Relaxed surfaces of ZnCr2O4 (Fd-3m)

Miller indices refer to the conventional cell with roughly a = 8.3 Å. A slab's termination, or an adsorbate's site, needn't be the most stable one. Unless it was free, the lattice is the bulk crystal's, which may come from another functional.

A (100) slab with O added as an adsorbate (16 Cr, 33 O and 8 Zn atoms, net moment 2 μB), relaxed in RPBE with the first 29 atoms held:
57
Lattice="8.4524 0 0 0 8.4524 0 0 0 22.7812" pbc="T T F"
Zn 5.282 7.397 6.588
O 4.376 2.228 6.858
O 6.19 4.112 6.857
O 0.107 6.502 6.86
O 2.007 8.29 6.859
O 6.523 0.178 6.985
O 4.043 6.163 6.986
Cr 0.132 0.013 7.096
O 8.301 1.985 7.133
Cr 6.332 2.228 7.085
Cr 4.233 4.113 7.086
O 2.265 4.356 7.133
Cr 1.982 6.329 7.096
Zn 3.131 1.097 7.858
Zn 7.435 5.243 7.858
O 8.344 0.091 9.013
O 6.448 2.025 9.011
O 4.118 4.314 9.012
O 2.221 6.248 9.012
Cr 6.331 0.021 9.116
Cr 0.034 2.112 9.069
Cr 2.079 4.227 9.069
Cr 4.234 6.319 9.116
O 6.235 6.458 9.124
O 4.33 8.334 9.123
O 2.036 2.207 9.193
O 0.076 4.132 9.194
Zn 5.283 3.17 10.137
Zn 1.057 7.396 10.144
Cr 2.101 2.037 11.15
O 4.299 6.43 11.087
O 6.237 8.348 11.096
O 2.213 0.097 11.212
O 0.098 2.229 11.152
O 2.001 4.107 11.173
Cr 0.011 4.242 11.162
Cr 6.305 6.339 11.208
Cr 4.173 8.438 11.214
O 4.115 2.009 11.272
O 6.446 4.314 11.274
O 8.341 6.245 11.26
Zn 7.373 1.022 12.366
Zn 3.212 5.304 12.374
O 3.988 0.094 13.159
Cr 4.34 2.09 13.183
Cr 6.217 4.225 13.187
O 6.521 6.208 13.152
Cr 0.024 6.461 13.17
O 2.271 1.881 13.255
O 8.286 4.403 13.298
O 6.225 2.254 13.4
O 4.33 4.045 13.399
O 1.993 6.508 13.367
O 0.235 8.344 13.36
Zn 1.043 3.128 13.684
Cr 2.15 8.332 13.702
O 2.26 0.013 15.272

A (100) slab with CO added as an adsorbate (1 C, 16 Cr, 33 O and 8 Zn atoms), relaxed in RPBE with the first 29 atoms held:
58
Lattice="8.4524 0 0 0 8.4524 0 0 0 22.7812" pbc="T T F"
Zn 5.282 7.397 6.588
O 4.376 2.228 6.858
O 6.19 4.112 6.857
O 0.107 6.502 6.86
O 2.007 8.29 6.859
O 6.523 0.178 6.985
O 4.043 6.163 6.986
Cr 0.132 0.013 7.096
O 8.301 1.985 7.133
Cr 6.332 2.228 7.085
Cr 4.233 4.113 7.086
O 2.265 4.356 7.133
Cr 1.982 6.329 7.096
Zn 3.131 1.097 7.858
Zn 7.435 5.243 7.858
O 8.344 0.091 9.013
O 6.448 2.025 9.011
O 4.118 4.314 9.012
O 2.221 6.248 9.012
Cr 6.331 0.021 9.116
Cr 0.034 2.112 9.069
Cr 2.079 4.227 9.069
Cr 4.234 6.319 9.116
O 6.235 6.458 9.124
O 4.33 8.334 9.123
O 2.036 2.207 9.193
O 0.076 4.132 9.194
Zn 5.283 3.17 10.137
Zn 1.057 7.396 10.144
O 4.298 6.434 11.086
O 6.247 8.357 11.086
Cr 2.102 2.067 11.162
O 0.1 2.229 11.155
O 2.004 4.097 11.158
Cr 0.003 4.245 11.159
Cr 6.299 6.34 11.206
Cr 4.228 8.45 11.221
O 2.202 0.071 11.32
O 4.114 2.018 11.262
O 6.444 4.317 11.266
O 8.331 6.245 11.25
Zn 7.361 1.019 12.401
Zn 3.209 5.308 12.384
O 6.492 6.213 13.143
O 4.098 0.143 13.162
Cr 4.371 2.116 13.172
Cr 6.213 4.243 13.182
Cr 0.008 6.458 13.169
O 2.311 1.952 13.281
O 8.269 4.41 13.287
O 6.243 2.28 13.416
O 4.334 4.07 13.414
O 1.95 6.432 13.371
O 0.155 8.329 13.392
Cr 2.147 8.354 13.363
Zn 1.085 3.202 13.672
C 2.321 8.224 15.372
O 2.457 8.089 16.505

A (100) slab with CO added as an adsorbate (1 C, 16 Cr, 33 O and 8 Zn atoms), relaxed in RPBE with the first 29 atoms held:
58
Lattice="8.4524 0 0 0 8.4524 0 0 0 22.7812" pbc="T T F"
Zn 5.282 7.397 6.588
O 4.376 2.228 6.858
O 6.19 4.112 6.857
O 0.107 6.502 6.86
O 2.007 8.29 6.859
O 6.523 0.178 6.985
O 4.043 6.163 6.986
Cr 0.132 0.013 7.096
O 8.301 1.985 7.133
Cr 6.332 2.228 7.085
Cr 4.233 4.113 7.086
O 2.265 4.356 7.133
Cr 1.982 6.329 7.096
Zn 3.131 1.097 7.858
Zn 7.435 5.243 7.858
O 8.344 0.091 9.013
O 6.448 2.025 9.011
O 4.118 4.314 9.012
O 2.221 6.248 9.012
Cr 6.331 0.021 9.116
Cr 0.034 2.112 9.069
Cr 2.079 4.227 9.069
Cr 4.234 6.319 9.116
O 6.235 6.458 9.124
O 4.33 8.334 9.123
O 2.036 2.207 9.193
O 0.076 4.132 9.194
Zn 5.283 3.17 10.137
Zn 1.057 7.396 10.144
O 0.089 2.218 11.136
O 4.314 6.443 11.087
O 6.264 8.358 11.094
Cr 4.259 0.012 11.212
Cr 2.08 2.105 11.181
O 2.018 4.118 11.158
Cr 0.02 4.222 11.184
Cr 6.318 6.337 11.21
O 2.219 0.088 11.278
O 4.108 2.027 11.263
O 6.448 4.311 11.281
O 8.349 6.239 11.265
Zn 7.389 1.044 12.441
Zn 3.232 5.342 12.37
O 4.059 0.139 13.157
O 2.258 1.991 13.249
Cr 4.336 2.094 13.173
Cr 6.241 4.214 13.195
O 6.506 6.187 13.156
Cr 0.007 6.425 13.183
Cr 2.09 8.367 13.199
O 8.331 4.355 13.256
O 6.212 2.263 13.434
O 4.328 4.071 13.443
O 1.976 6.444 13.445
O 0.144 8.311 13.434
Zn 1.411 3.516 13.937
C 2.401 4.484 15.527
O 2.918 4.97 16.42

A (100) slab (16 Cr, 32 O and 8 Zn atoms), relaxed in RPBE with the first 29 atoms held:
56
Lattice="8.4524 0 0 0 8.4524 0 0 0 22.7812" pbc="T T F"
Zn 5.282 7.397 6.588
O 4.376 2.228 6.858
O 6.19 4.112 6.857
O 0.107 6.502 6.86
O 2.007 8.29 6.859
O 6.523 0.178 6.985
O 4.043 6.163 6.986
Cr 0.132 0.013 7.096
O 8.301 1.985 7.133
Cr 6.332 2.228 7.085
Cr 4.233 4.113 7.086
O 2.265 4.356 7.133
Cr 1.982 6.329 7.096
Zn 3.131 1.097 7.858
Zn 7.435 5.243 7.858
O 8.344 0.091 9.013
O 6.448 2.025 9.011
O 4.118 4.314 9.012
O 2.221 6.248 9.012
Cr 6.331 0.021 9.116
Cr 0.034 2.112 9.069
Cr 2.079 4.227 9.069
Cr 4.234 6.319 9.116
O 6.235 6.458 9.124
O 4.33 8.334 9.123
O 2.036 2.207 9.193
O 0.076 4.132 9.194
Zn 5.283 3.17 10.137
Zn 1.057 7.396 10.144
O 4.304 6.434 11.088
O 6.262 8.358 11.089
Cr 4.26 0.002 11.213
Cr 2.105 2.093 11.164
O 0.104 2.231 11.157
O 2.009 4.107 11.16
Cr 0.008 4.246 11.164
Cr 6.307 6.338 11.213
O 2.22 0.088 11.271
O 4.117 2.022 11.269
O 6.448 4.316 11.27
O 8.345 6.251 11.269
Zn 7.361 1.019 12.424
Zn 3.212 5.324 12.421
O 4.076 0.13 13.149
O 6.493 6.209 13.149
Cr 4.358 2.101 13.185
Cr 6.208 4.238 13.186
Cr 0.008 6.454 13.195
Cr 2.108 8.337 13.196
O 2.299 1.936 13.294
O 8.27 4.405 13.294
O 6.233 2.275 13.421
O 4.332 4.064 13.425
O 1.966 6.453 13.424
O 0.152 8.337 13.426
Zn 1.071 3.184 13.691
